Relaxed structures from a DFT study of gaseous WO2H(OiPr); name: hydrido(isopropoxo)dioxotungsten

They can include metastable forms and fragments. An ion may have rearranged or come apart. Learned potentials proposed many of the starting structures.

The neutral form of W(O)2H(OiPr) (3 C, 8 H, 3 O and 1 W atoms, singlet), relaxed in ωB97X-D3(BJ):
15
pbc="F F F"
W -1.286 -1.841 0.059
O -0.77 -3.453 0.241
O -1.549 -1.49 -1.585
H -2.856 -1.794 0.778
C -0.424 1.59 -0.015
C 0.532 0.573 0.59
C 1.684 0.204 -0.332
O -0.189 -0.629 0.929
H -0.838 1.212 -0.965
H -1.254 1.803 0.676
H 0.103 2.534 -0.222
H 0.925 0.947 1.549
H 2.322 -0.562 0.131
H 2.301 1.091 -0.546
H 1.298 -0.185 -1.289

The cation of W(O)2H(OiPr) (3 C, 8 H, 3 O and 1 W atoms, charge +1, doublet), relaxed in ωB97X-D3(BJ):
15
pbc="F F F"
W -1.55 -1.673 0.011
O -0.832 -2.12 -1.442
O -2.989 -0.892 -0.355
H -2.016 -3.15 0.752
C -0.279 1.47 -0.42
C 0.343 0.633 0.664
C 1.879 0.061 0.136
O -0.287 -0.494 0.999
H -0.424 0.895 -1.349
H -1.266 1.816 -0.066
H 0.341 2.35 -0.639
H 0.705 1.154 1.574
H 2.299 -0.535 0.954
H 2.414 1.002 -0.046
H 1.662 -0.516 -0.773

The anion of W(O)2H(OiPr) (3 C, 8 H, 3 O and 1 W atoms, charge -1, doublet), relaxed in ωB97X-D3(BJ):
15
pbc="F F F"
W -1.613 -0.471 -1.809
O -0.564 -1.402 -2.847
O -2.279 1.017 -2.429
H -2.89 -1.483 -1.15
C 0.223 0.875 1.762
C 0.271 0.372 0.319
C 1.479 -0.532 0.068
O -0.926 -0.318 0.041
H 0.132 0.019 2.452
H 1.134 1.443 2.022
H -0.654 1.525 1.907
H 0.361 1.258 -0.348
H 1.433 -1.409 0.736
H 2.429 0.002 0.248
H 1.465 -0.895 -0.972

The neutral form of W(O)H(OiPr) (3 C, 8 H, 2 O and 1 W atoms, triplet), relaxed in ωB97X-D3(BJ):
14
pbc="F F F"
W 1.115 2.131 -0.65
O 2.273 1.78 -1.834
H 0.984 3.846 -0.431
C 0.794 -1.2 0.373
C -0.381 -0.28 0.675
C -1.624 -0.614 -0.139
O -0.009 1.074 0.419
H 1.064 -1.141 -0.696
H 1.674 -0.918 0.971
H 0.541 -2.246 0.604
H -0.623 -0.332 1.75
H -1.975 -1.631 0.094
H -1.399 -0.563 -1.218
H -2.434 0.095 0.083

The cation of W(O)H(OiPr) (3 C, 8 H, 2 O and 1 W atoms, charge +1, doublet), relaxed in ωB97X-D3(BJ):
14
pbc="F F F"
W 1.208 2.221 -0.296
O 1.838 1.531 -1.666
H 0.126 3.401 -0.879
C 0.83 -1.313 0.365
C -0.267 -0.333 0.719
C -1.463 -0.334 -0.21
O 0.317 1.045 0.686
H 1.168 -1.176 -0.675
H 1.687 -1.223 1.05
H 0.434 -2.335 0.457
H -0.573 -0.427 1.771
H -1.965 -1.31 -0.137
H -1.151 -0.19 -1.256
H -2.189 0.443 0.07

The anion of W(O)H(OiPr) (3 C, 8 H, 2 O and 1 W atoms, charge -1, doublet), relaxed in ωB97X-D3(BJ):
14
pbc="F F F"
W -0.156 -2.411 0.572
O -0.824 -3.133 -0.829
H -0.186 -3.56 1.895
C 0.337 0.366 -1.333
C 0.562 0.582 0.164
C -0.471 1.541 0.759
O 0.536 -0.633 0.858
H 1.087 -0.336 -1.73
H -0.658 -0.081 -1.502
H 0.402 1.316 -1.892
H 1.569 1.03 0.3
H -1.481 1.119 0.632
H -0.289 1.67 1.837
H -0.428 2.53 0.27

The neutral form of WO2(OiPr) (3 C, 7 H, 3 O and 1 W atoms, doublet), relaxed in ωB97X-D3(BJ):
14
pbc="F F F"
W 0.532 2.228 0.973
O 0.369 1.612 2.557
O 1.905 3.228 0.793
C -1.399 -0.638 0.217
C -0.324 -0.194 -0.764
C 0.916 -1.074 -0.735
O 0.069 1.158 -0.478
H -1.742 -1.656 -0.023
H -1.005 -0.64 1.247
H -2.269 0.037 0.174
H -0.736 -0.166 -1.786
H 1.342 -1.101 0.281
H 1.68 -0.691 -1.428
H 0.661 -2.104 -1.03

The cation of WO2(OiPr) (3 C, 7 H, 3 O and 1 W atoms, charge +1, singlet), relaxed in ωB97X-D3(BJ):
14
pbc="F F F"
W -0.304 -1.965 1.676
O -1.575 -2.572 0.762
O 1.067 -2.717 1.064
C 1.374 0.588 -0.405
C 0.012 0.805 0.216
C -1.165 0.69 -0.728
O -0.165 -0.23 1.278
H 1.557 1.385 -1.141
H 1.42 -0.378 -0.933
H 2.173 0.632 0.349
H -0.024 1.739 0.796
H -1.097 1.495 -1.475
H -2.121 0.8 -0.196
H -1.151 -0.272 -1.264

The anion of WO2(OiPr) (3 C, 7 H, 3 O and 1 W atoms, charge -1, singlet), relaxed in ωB97X-D3(BJ):
14
pbc="F F F"
W 0.794 2.124 1.047
O -0.183 2.018 2.479
O 2.024 3.348 1.053
C -1.356 -0.366 0.156
C -0.151 -0.202 -0.768
C 0.766 -1.423 -0.734
O 0.595 0.946 -0.448
H -1.957 -1.247 -0.132
H -1.023 -0.483 1.201
H -1.993 0.531 0.116
H -0.522 -0.073 -1.806
H 1.149 -1.57 0.289
H 1.628 -1.27 -1.402
H 0.228 -2.334 -1.05
